Relaxed crystal structures

Nb3Si (I-4), relaxed in PBE:
{"group": "I-4", "cell": {"a": 10.317, "c": 5.154}, "sites": [["Nb", "8g", 0.0822, 0.0967, 0.2376], ["Nb", "8g", 0.3568, 0.0139, 0.9854], ["Nb", "8g", 0.1927, 0.2166, 0.7539], ["Si", "8g", 0.2914, 0.0259, 0.4825]]}

Ta3Nb2Si2B (Fmmm), relaxed in PBE:
{"group": "Fmmm", "cell": {"a": 9.155, "b": 9.056, "c": 11.723}, "sites": [["Ta", "8e", 0.25, 0.25, 0], ["Nb", "16m", 0, 0.1751, 0.1443], ["Ta", "16n", 0.3415, 0, 0.1433], ["Si", "8f", 0.25, 0.25, 0.25], ["Si", "8g", 0.1283, 0, 0], ["B", "8h", 0, 0.3855, 0]]}

Ta2NbSi (I-4), relaxed in PBE:
{"group": "I-4", "cell": {"a": 10.321, "c": 5.136}, "sites": [["Ta", "8g", 0.0833, 0.1007, 0.2347], ["Nb", "8g", 0.3573, 0.0171, 0.9873], ["Ta", "8g", 0.1871, 0.2154, 0.753], ["Si", "8g", 0.2919, 0.0302, 0.4823]]}

Ta4Nb2Si2B (Amm2), relaxed in PBE:
{"group": "Amm2", "cell": {"a": 3.37, "b": 12.165, "c": 6.848}, "sites": [["Ta", "2a", 0, 0, 0.245], ["Ta", "4d", 0, 0.1258, 0.8992], ["Ta", "2b", 0.5, 0, 0.6199], ["Nb", "4e", 0.5, 0.2925, 0.716], ["Si", "4d", 0, 0.3381, 0.0128], ["B", "2b", 0.5, 0, -0.0135]]}

Ta6Si2B (Amm2), relaxed in PBE:
{"group": "Amm2", "cell": {"a": 3.353, "b": 12.17, "c": 6.863}, "sites": [["Ta", "2a", 0, 0, 0.245], ["Ta", "4d", 0, 0.1261, 0.8994], ["Ta", "2b", 0.5, 0, 0.6185], ["Ta", "4e", 0.5, 0.2934, 0.7194], ["Si", "4d", 0, 0.338, 0.0147], ["B", "2b", 0.5, 0, -0.0192]]}

Ta3Nb2WSi2 (C2), relaxed in PBE:
{"group": "I2", "cell": {"a": 10.304, "b": 5.13, "c": 10.143, "beta": 89.89}, "sites": [["W", "4c", 0.0925, 0.235, 0.0819], ["Ta", "4c", 0.9148, 0.7611, 0.0976], ["Nb", "4c", 0.0083, 0.9816, 0.3545], ["Nb", "4c", 0.6456, 0.0067, 0.0129], ["Ta", "4c", 0.2133, 0.7574, 0.1968], ["Ta", "4c", 0.8059, 0.2458, 0.215], ["Si", "4c", 0.0254, 0.477, 0.2906], ["Si", "4c", 0.7104, 0.5056, 0.0162]]}

Ta3Nb2VSi2 (C2), relaxed in PBE:
{"group": "I2", "cell": {"a": 10.33, "b": 5.112, "c": 10.041, "beta": 90.01}, "sites": [["V", "4c", 0.0875, 0.235, 0.0768], ["Ta", "4c", 0.9152, 0.7726, 0.0995], ["Nb", "4c", 0.0072, 0.9856, 0.3561], ["Nb", "4c", 0.6437, 0.0138, 0.0149], ["Ta", "4c", 0.2138, 0.772, 0.198], ["Ta", "4c", 0.8089, 0.2544, 0.2138], ["Si", "4c", 0.0301, 0.4769, 0.2868], ["Si", "4c", 0.7138, 0.5105, 0.013]]}

TaNb4OsSi2 (I4/mcm), relaxed in PBE:
{"group": "I4/mcm", "cell": {"a": 6.647, "c": 12.043}, "sites": [["Ta", "4c", 0, 0, 0], ["Nb", "16l", 0.1651, 0.6651, 0.1468], ["Os", "4a", 0, 0, 0.25], ["Si", "8h", 0.37, 0.87, 0]]}

TaNb4OsSi2 (I4/mcm), relaxed in PBE:
{"group": "I4/mcm", "cell": {"a": 10.224, "c": 5.106}, "sites": [["Ta", "4b", 0, 0.5, 0.25], ["Nb", "16k", 0.0796, 0.224, 0], ["Os", "4a", 0, 0, 0.25], ["Si", "8h", 0.1613, 0.6613, 0]]}

Ta2NbSiB (Cmmm), relaxed in PBE:
{"group": "Cmmm", "cell": {"a": 9.297, "b": 9.164, "c": 3.366}, "sites": [["Ta", "4e", 0.25, 0.25, 0], ["Nb", "4j", 0, 0.1929, 0.5], ["Ta", "4h", 0.3397, 0, 0.5], ["Si", "4g", 0.1257, 0, 0], ["B", "4i", 0, 0.3932, 0]]}

Ta2NbSi (Pnma), relaxed in PBE:
{"group": "Pnma", "cell": {"a": 6.159, "b": 8.292, "c": 5.369}, "sites": [["Ta", "8d", 0.2118, 0.0371, 0.3741], ["Nb", "4c", 0.0201, 0.25, 0.8758], ["Si", "4c", 0.9031, 0.25, 0.4052]]}
